Relaxed surfaces of Mg5Te4Se (R3m)

Miller indices refer to the conventional cell with roughly a = 4.1 Å, c = 49.5 Å. A slab's termination, or an adsorbate's site, needn't be the most stable one. Unless it was free, the lattice is the bulk crystal's, which may come from another functional.

A (01-15) slab (40 Mg, 8 Se and 32 Te atoms), relaxed in r2SCAN+rVV10 with the first 30 atoms held:
80
Lattice="8.2564 0 0 2.0641 17.848 0 0 0 27.8539" pbc="T T F"
Te 2.064 4.073 11.627
Te 6.192 4.073 11.627
Mg 4.128 2.047 12.173
Mg 8.256 2.047 12.173
Mg 4.128 9.344 12.229
Mg 8.256 9.344 12.229
Mg 2.064 12.99 12.256
Mg 6.192 12.99 12.256
Se 2.064 0.216 12.789
Se 6.192 0.216 12.789
Mg 2.064 16.242 13.408
Mg 6.192 16.242 13.408
Te 4.128 6.922 13.9
Te 8.256 6.922 13.9
Te 2.064 10.568 13.927
Te 6.192 10.568 13.927
Te 4.128 14.213 13.954
Te 8.256 14.213 13.954
Mg 2.064 4.9 14.448
Mg 6.192 4.9 14.448
Te 4.128 2.879 14.997
Te 8.256 2.879 14.997
Mg 2.064 0.853 15.543
Mg 6.192 0.853 15.543
Mg 2.064 8.151 15.599
Mg 6.192 8.151 15.599
Mg 4.128 11.796 15.626
Mg 8.256 11.796 15.626
Se 2.064 16.871 16.159
Se 6.192 16.871 16.159
Te 7.946 9.433 6.881
Te 3.948 9.283 6.954
Te 2.04 13.463 6.996
Mg 6.023 7.446 7.706
Mg 1.759 7.749 7.811
Te 4.597 5.017 7.961
Te 8.692 5.225 7.999
Mg 1.877 10.911 8.135
Mg 6.025 10.281 8.799
Mg 2.479 3.476 8.923
Mg 6.702 3.476 8.94
Mg 3.81 14.062 9.008
Mg 8.54 14.057 9.016
Se 8.109 1.327 9.522
Se 3.96 1.358 9.549
Te 6.202 15.361 10.03
Mg 4.062 17.656 10.178
Mg 8.116 17.661 10.156
Te 8.293 11.696 10.48
Te 4.224 11.758 10.518
Te 6.223 8.027 10.555
Te 2.114 8.106 10.563
Te 2.054 15.569 10.617
Mg 4.145 6.016 10.769
Mg 8.375 6.062 10.862
Mg 4.204 15.064 16.836
Mg 8.217 15.073 16.87
Te 2.027 13.029 17.242
Te 6.172 12.984 17.218
Te 6.195 5.498 17.251
Te 8.364 9.304 17.315
Te 4.183 9.391 17.361
Mg 8.277 3.421 17.786
Mg 4.054 3.461 17.776
Te 2.034 5.673 17.869
Te 2.039 1.596 18.543
Te 6.131 1.708 18.516
Mg 2.16 17.359 18.744
Mg 4.385 7.027 18.8
Mg 6.255 17.354 18.783
Mg 7.879 7.062 18.872
Mg 1.573 10.896 19.118
Se 4.266 15.725 19.415
Se 8.424 15.864 19.418
Mg 5.687 10.217 19.848
Mg 5.508 13.44 19.886
Mg 9.781 13.74 19.996
Te 6.076 7.641 20.872
Te 7.736 11.948 20.876
Te 3.503 11.757 20.971

A (11-20) slab (25 Mg, 5 Se and 20 Te atoms), relaxed in r2SCAN+rVV10 with the first 10 atoms held:
50
Lattice="7.1502 0 0 2.3834 16.824 0 0 0 22.5764" pbc="T T F"
Mg 4.767 1.672 11.288
Se 2.383 3.184 11.288
Mg 7.15 4.704 11.288
Te 4.767 6.431 11.288
Mg 2.383 8.153 11.288
Te 7.15 9.875 11.288
Mg 2.383 11.601 11.288
Te 4.767 13.322 11.288
Mg 7.15 15.046 11.288
Te 2.383 16.767 11.288
Te 7.825 9.708 6.429
Te 8.888 16.771 6.511
Te 5.012 6.368 6.894
Te 4.722 13.289 6.877
Mg 2.706 8.015 7.308
Mg 6.949 14.971 7.33
Se 2.346 3.19 7.41
Mg 2.53 11.497 7.408
Mg 4.537 1.653 7.581
Mg 7.251 4.632 7.566
Mg 3.258 15.231 8.437
Mg 6.341 8.352 8.531
Mg 3.728 4.883 9.075
Te 1.249 6.492 9.243
Te 3.857 9.793 9.197
Mg 5.847 11.874 9.184
Te 8.372 13.304 9.172
Se 5.95 3.138 9.29
Te 5.713 16.628 9.263
Mg 1.221 1.828 9.356
Mg 1.221 1.828 13.22
Se 5.95 3.138 13.287
Te 1.249 6.492 13.333
Te 5.713 16.628 13.313
Te 3.857 9.793 13.379
Mg 5.847 11.874 13.393
Te 8.372 13.304 13.404
Mg 3.728 4.883 13.501
Mg 6.341 8.352 14.045
Mg 3.258 15.231 14.139
Mg 4.537 1.653 14.996
Mg 7.251 4.632 15.011
Se 2.346 3.19 15.166
Mg 2.53 11.497 15.168
Mg 6.949 14.971 15.247
Mg 2.706 8.015 15.268
Te 5.012 6.368 15.683
Te 4.722 13.289 15.699
Te 7.825 9.708 16.148
Te 8.888 16.771 16.065

A (01-15) slab (40 Mg, 8 Se and 32 Te atoms), relaxed in r2SCAN+rVV10 with the first 30 atoms held:
80
Lattice="8.2564 0 0 2.0641 17.848 0 0 0 27.8829" pbc="T T F"
Mg 4.128 17.435 11.765
Mg 8.256 17.435 11.765
Te 2.064 8.115 12.257
Te 6.192 8.115 12.257
Te 4.128 11.762 12.284
Te 8.256 11.762 12.284
Te 2.064 15.407 12.311
Te 6.192 15.407 12.311
Mg 4.128 6.094 12.805
Mg 8.256 6.094 12.805
Te 2.064 4.073 13.353
Te 6.192 4.073 13.353
Mg 4.128 2.047 13.9
Mg 8.256 2.047 13.9
Mg 4.128 9.344 13.956
Mg 8.256 9.344 13.956
Mg 2.064 12.99 13.983
Mg 6.192 12.99 13.983
Se 2.064 0.216 14.516
Se 6.192 0.216 14.516
Mg 2.064 16.242 15.135
Mg 6.192 16.242 15.135
Te 4.128 6.922 15.627
Te 8.256 6.922 15.627
Te 2.064 10.568 15.654
Te 6.192 10.568 15.654
Te 4.128 14.213 15.681
Te 8.256 14.213 15.681
Mg 2.064 4.9 16.175
Mg 6.192 4.9 16.175
Mg 8.259 3.532 7.887
Mg 4.125 11.557 7.944
Mg 8.259 11.554 7.926
Se 2.052 2.236 8.069
Se 6.211 2.232 8.071
Te 4.13 9.011 8.598
Te 8.261 9.044 8.703
Mg 4.13 0.535 8.774
Mg 8.257 0.5 8.819
Te 2.063 12.997 8.758
Te 6.193 12.988 8.755
Te 4.142 16.503 8.962
Te 8.246 16.499 8.962
Mg 2.149 7.207 9.592
Mg 6.11 7.207 9.592
Te 8.255 5.383 9.865
Te 4.128 5.25 9.957
Mg 2.041 10.51 10.546
Mg 6.215 10.511 10.543
Mg 2.15 3.097 10.553
Mg 6.11 3.098 10.553
Mg 4.131 14.314 10.642
Mg 8.254 14.312 10.646
Se 4.13 1.388 11.335
Se 8.258 1.428 11.357
Te 4.129 2.812 16.626
Te 8.254 2.944 16.573
Mg 6.192 7.994 17.349
Mg 4.234 11.836 17.34
Mg 8.15 11.833 17.338
Mg 1.926 1.03 17.37
Mg 6.327 1.027 17.364
Mg 2.065 7.973 17.361
Se 2.063 16.952 17.687
Se 6.198 16.813 17.915
Mg 4.03 15.212 18.287
Mg 8.359 15.207 18.287
Te 2.094 5.74 19.017
Te 6.16 5.772 19.017
Mg 8.25 3.956 19.249
Te 4.085 9.424 19.176
Te 8.296 9.417 19.178
Te 6.195 13.277 19.168
Mg 4.128 3.811 19.351
Te 2.068 13.646 19.606
Mg 4.13 0.561 19.895
Mg 2.061 11.017 19.886
Mg 6.193 10.791 20.039
Te 1.928 1.909 20.168
Te 6.315 1.943 20.168

A (0 1 -1 11) slab (40 Mg, 8 Se and 32 Te atoms), relaxed in r2SCAN+rVV10 with the first 26 atoms held:
80
Lattice="8.2564 0 0 2.0641 21.328 0 0 0 25.6005" pbc="T T F"
Te 2.064 6.846 10.8
Te 6.192 6.846 10.8
Mg 2.064 4.024 11.623
Mg 6.192 4.024 11.623
Te 4.128 10.296 11.977
Te 8.256 10.296 11.977
Mg 2.064 12.393 12.101
Mg 6.192 12.393 12.101
Se 4.128 14.318 12.09
Se 8.256 14.318 12.09
Mg 2.064 16.249 12.084
Mg 6.192 16.249 12.084
Te 4.128 18.344 12.205
Te 8.256 18.344 12.205
Mg 2.064 20.435 12.323
Mg 6.192 20.435 12.323
Te 2.064 1.198 12.442
Te 6.192 1.198 12.442
Mg 4.128 7.474 12.8
Mg 8.256 7.474 12.8
Te 4.128 4.649 13.62
Te 8.256 4.649 13.62
Mg 4.128 1.827 14.443
Mg 8.256 1.827 14.443
Te 2.064 8.099 14.798
Te 6.192 8.099 14.798
Te 4.116 8.722 7.716
Te 8.246 8.819 7.838
Mg 8.254 11.462 7.918
Mg 4.127 6.302 8.971
Te 2.153 12.609 8.995
Te 6.094 12.599 8.996
Mg 8.257 6.286 9.074
Se 2.062 16.487 9.344
Se 6.198 16.475 9.348
Te 6.194 20.544 9.253
Te 2.064 20.585 9.251
Te 4.128 3.436 9.407
Te 8.256 3.461 9.448
Mg 8.248 14.527 9.52
Mg 4.129 14.695 9.473
Mg 4.121 18.4 9.457
Mg 8.261 18.395 9.458
Mg 2.079 1.308 9.574
Mg 6.177 1.309 9.574
Mg 2.235 9.6 9.589
Mg 6.003 9.6 9.579
Mg 4.129 10.226 14.93
Mg 8.256 10.258 14.859
Se 2.082 12.194 14.854
Se 6.176 12.19 14.854
Te 2.066 16.104 14.962
Te 6.194 16.091 14.96
Mg 4.129 14.021 15.091
Mg 8.259 14.019 15.081
Te 6.192 20.219 15.192
Te 2.066 20.255 15.2
Mg 4.134 18.063 15.258
Mg 8.253 18.07 15.267
Mg 1.914 5.428 15.823
Mg 6.345 5.425 15.825
Te 1.983 2.187 16.633
Te 6.274 2.204 16.626
Mg 4.138 20.703 17.008
Mg 8.248 20.727 16.997
Mg 2.092 12.072 17.502
Mg 6.169 12.074 17.5
Mg 1.908 8.288 17.551
Mg 6.354 8.285 17.551
Se 4.124 10.083 17.627
Se 8.254 10.256 17.588
Mg 4.124 3.423 17.659
Te 4.131 6.06 17.75
Mg 2.046 16.275 17.817
Mg 6.211 16.274 17.815
Te 8.26 6.159 17.948
Te 4.132 14.053 18.038
Te 8.261 14.107 18.023
Te 4.129 18.171 18.203
Te 8.256 18.216 18.208

A (01-18) slab (20 Mg, 4 Se and 16 Te atoms), relaxed in r2SCAN+rVV10 with the first 14 atoms held:
40
Lattice="4.1282 0 0 0 19.3374 0 0 0 27.4232" pbc="T T F"
Mg 2.064 2.455 11.496
Mg 0 6.04 12.157
Te 2.064 19.116 12.719
Mg 0 17.03 12.906
Te 2.064 14.945 13.094
Mg 0 12.854 13.279
Te 0 3.365 13.381
Se 2.064 10.945 13.567
Mg 0 9.042 13.858
Te 2.064 6.949 14.042
Mg 0 0.693 14.606
Mg 2.064 4.278 15.268
Te 0 17.354 15.829
Mg 2.064 15.267 16.016
Te 0 6.475 6.965
Mg 0 4.302 8.591
Mg 2.064 7.302 8.62
Te 0 1.553 9.423
Te 0 16.7 9.868
Mg 2.064 18.792 9.853
Te 2.064 5.05 10.425
Mg 2.064 14.541 10.361
Se 0 12.66 10.551
Te 0 8.705 10.663
Mg 2.064 10.745 10.95
Te 0 13.21 16.113
Mg 2.064 11.179 16.527
Se 0 9.289 16.554
Te 2.064 1.469 16.871
Te 0 5.248 17.001
Mg 2.064 7.414 16.953
Mg 2.064 18.07 17.576
Mg 0 2.909 18.616
Mg 0 13.765 18.916
Te 2.064 15.703 19.006
Mg 0 9.543 19.218
Te 2.064 11.619 19.419
Se 2.064 7.706 19.575
Mg 0 5.743 19.826
Te 2.064 3.744 20.449

A (1 1 -2 30) slab (40 Mg, 8 Se and 32 Te atoms), relaxed in r2SCAN+rVV10 with the first 40 atoms held:
80
Lattice="7.1502 0 0 2.3834 26.6288 0 0 0 23.7071" pbc="T T F"
Te 1.192 2.463 9.803
Mg 2.383 5.151 9.833
Mg 2.383 26.401 9.768
Te 3.575 7.839 9.865
Mg 2.383 10.529 9.898
Te 1.192 13.216 9.928
Se 8.342 23.841 9.894
Mg 7.15 15.906 9.961
Te 5.959 18.593 9.99
Mg 7.15 21.286 10.027
Te 4.767 0.863 11.107
Mg 5.959 3.551 11.138
Mg 5.959 24.801 11.072
Te 7.15 6.239 11.169
Mg 5.959 8.93 11.202
Te 4.767 11.617 11.232
Se 4.767 22.241 11.198
Mg 3.575 14.306 11.265
Te 2.383 16.993 11.294
Mg 3.575 19.686 11.331
Mg 2.383 1.951 12.442
Mg 2.383 23.201 12.376
Te 3.575 25.892 12.411
Te 3.575 4.639 12.473
Mg 2.383 7.33 12.507
Te 1.192 10.017 12.536
Se 8.342 20.641 12.503
Mg 7.15 12.706 12.569
Te 5.959 15.393 12.598
Mg 7.15 18.086 12.635
Mg 5.959 0.351 13.746
Mg 5.959 21.601 13.68
Te 7.15 24.292 13.715
Te 7.15 3.039 13.777
Mg 5.959 5.73 13.811
Te 4.767 8.417 13.84
Se 4.767 19.041 13.807
Mg 3.575 11.106 13.873
Te 2.383 13.793 13.902
Mg 3.575 16.486 13.939
Te 1.121 5.716 7.129
Te 3.287 11.135 7.078
Te 8.387 16.517 7.216
Te 6.196 21.829 7.166
Se 5.845 0.265 7.368
Mg 2.087 8.389 7.508
Mg 6.792 2.764 7.567
Mg 2.456 13.861 7.569
Mg 7.401 19.19 7.625
Mg 7.058 24.472 7.763
Te 4.631 4.094 8.423
Te 6.963 9.539 8.537
Mg 5.541 12.008 8.544
Te 4.862 14.837 8.537
Mg 3.715 1.186 8.597
Mg 6.097 6.689 8.578
Te 2.553 20.268 8.646
Mg 3.426 17.44 8.713
Mg 3.997 22.702 8.721
Se 4.751 25.322 8.674
Mg 2.17 20.128 14.895
Se 8.392 17.509 14.993
Te 3.39 1.354 15.131
Mg 2.535 4.188 15.067
Mg 7.056 15.057 15.105
Te 3.661 22.677 15.093
Mg 4.379 25.499 15.077
Te 1.105 6.795 15.233
Mg 7.612 9.645 15.237
Te 6.206 12.162 15.275
Mg 6.155 18.392 15.921
Mg 3.996 13.45 16.139
Mg 8.405 23.654 16.073
Mg 5.704 2.413 16.15
Mg 3.507 7.793 16.203
Se 4.916 15.994 16.321
Te 4.733 5.108 16.543
Te 7.178 21.029 16.457
Te 9.273 26.367 16.572
Te 2.721 10.534 16.668

A (11-26) slab (60 Mg, 12 Se and 48 Te atoms), relaxed in r2SCAN+rVV10 with the first 44 atoms held:
120
Lattice="14.3005 0 0 2.3834 17.323 0 0 0 26.3969" pbc="T T F"
Mg 7.15 3.584 11.169
Mg 14.3 3.584 11.169
Te 8.342 12.446 11.218
Te 15.492 12.446 11.218
Te 4.767 5.262 11.581
Te 11.917 5.262 11.581
Mg 3.575 14.121 11.629
Mg 10.725 14.121 11.629
Mg 2.383 6.934 11.991
Mg 9.534 6.934 11.991
Te 5.959 15.792 12.039
Te 13.109 15.792 12.039
Te 7.15 8.607 12.402
Te 14.3 8.607 12.402
Mg 1.192 0.149 12.452
Mg 8.342 0.149 12.452
Se 5.959 1.617 12.812
Se 13.109 1.617 12.812
Mg 2.383 10.283 12.813
Mg 9.534 10.283 12.813
Mg 3.575 3.092 13.174
Mg 10.725 3.092 13.174
Te 4.767 11.954 13.223
Te 11.917 11.954 13.223
Te 1.192 4.77 13.586
Te 8.342 4.77 13.586
Mg 7.15 13.629 13.634
Mg 14.3 13.629 13.634
Mg 5.959 6.442 13.996
Mg 13.109 6.442 13.996
Te 2.383 15.3 14.044
Te 9.534 15.3 14.044
Te 3.575 8.115 14.406
Te 10.725 8.115 14.406
Mg 7.15 16.98 14.456
Mg 14.3 16.98 14.456
Se 2.383 1.125 14.816
Se 9.534 1.125 14.816
Mg 5.959 9.791 14.818
Mg 13.109 9.791 14.818
Mg 7.15 2.601 15.179
Mg 14.3 2.601 15.179
Te 8.342 11.462 15.228
Te 15.492 11.462 15.228
Te 4.544 6.683 6.923
Te 15.726 13.513 6.909
Te 11.242 5.646 7.063
Te 7.898 9.777 7.398
Te 5.628 16.895 7.625
Te 12.94 17.238 7.668
Mg 3.568 14.928 7.867
Mg 13.489 4.642 8.024
Mg 9.655 7.739 8.09
Te 14.406 9.564 8.057
Mg 2.363 7.876 8.169
Mg 11.269 15.274 8.249
Mg 6.044 8.165 8.704
Mg 2.197 11.484 8.701
Mg 5.301 4.895 8.835
Mg 8.288 1.074 8.853
Se 6.121 2.474 8.95
Mg 1.277 0.95 8.995
Se 13.379 2.354 8.982
Te 11.868 12.798 9.021
Mg 9.546 11.108 9.121
Te 4.946 12.81 9.126
Mg 14.448 14.367 9.194
Mg 10.348 4.398 9.395
Te 1.221 5.672 9.486
Mg 6.626 14.986 9.46
Te 8.023 5.97 9.58
Mg 13.45 7.606 9.855
Te 9.297 16.136 9.932
Te 2.235 16.157 10.113
Te 3.707 9.224 10.239
Mg 11.795 0.59 10.296
Mg 4.655 0.882 10.443
Te 10.914 8.968 10.35
Mg 13.238 10.781 10.684
Se 9.569 2.2 10.848
Se 2.358 2.049 11.039
Mg 5.979 10.86 10.986
Te 4.663 4.269 15.618
Te 11.831 4.176 15.677
Mg 10.557 13.223 15.764
Mg 3.287 13.248 15.931
Te 5.81 14.775 15.947
Te 13.057 14.669 16.019
Mg 2.476 6.037 16.157
Mg 9.56 5.814 16.266
Te 14.396 7.68 16.346
Te 7.35 7.799 16.544
Se 5.993 0.679 16.601
Mg 3.518 16.402 16.58
Se 13.282 0.708 16.732
Mg 10.757 16.467 16.834
Mg 3.679 1.91 16.917
Mg 9.981 9.101 16.901
Mg 10.23 2.104 17.131
Mg 2.301 9.458 17.248
Te 11.813 11.139 17.272
Mg 7.244 12.827 17.328
Te 4.848 11.205 17.424
Te 8.157 3.887 17.75
Mg 5.961 5.565 17.709
Mg 13.007 5.67 17.69
Mg 14.536 12.445 17.758
Te 1.03 4.097 17.89
Mg 7.234 16.158 17.949
Mg 14.295 16.143 17.991
Mg 5.454 8.765 18.256
Te 9.272 14.348 18.449
Te 2.222 14.448 18.401
Mg 0.608 1.567 18.472
Se 2.678 0.231 18.629
Mg 13.096 9.035 18.572
Se 9.885 0.17 18.698
Te 3.686 6.877 18.78
Te 10.954 7.16 18.814
Te 15.289 10.373 19.505
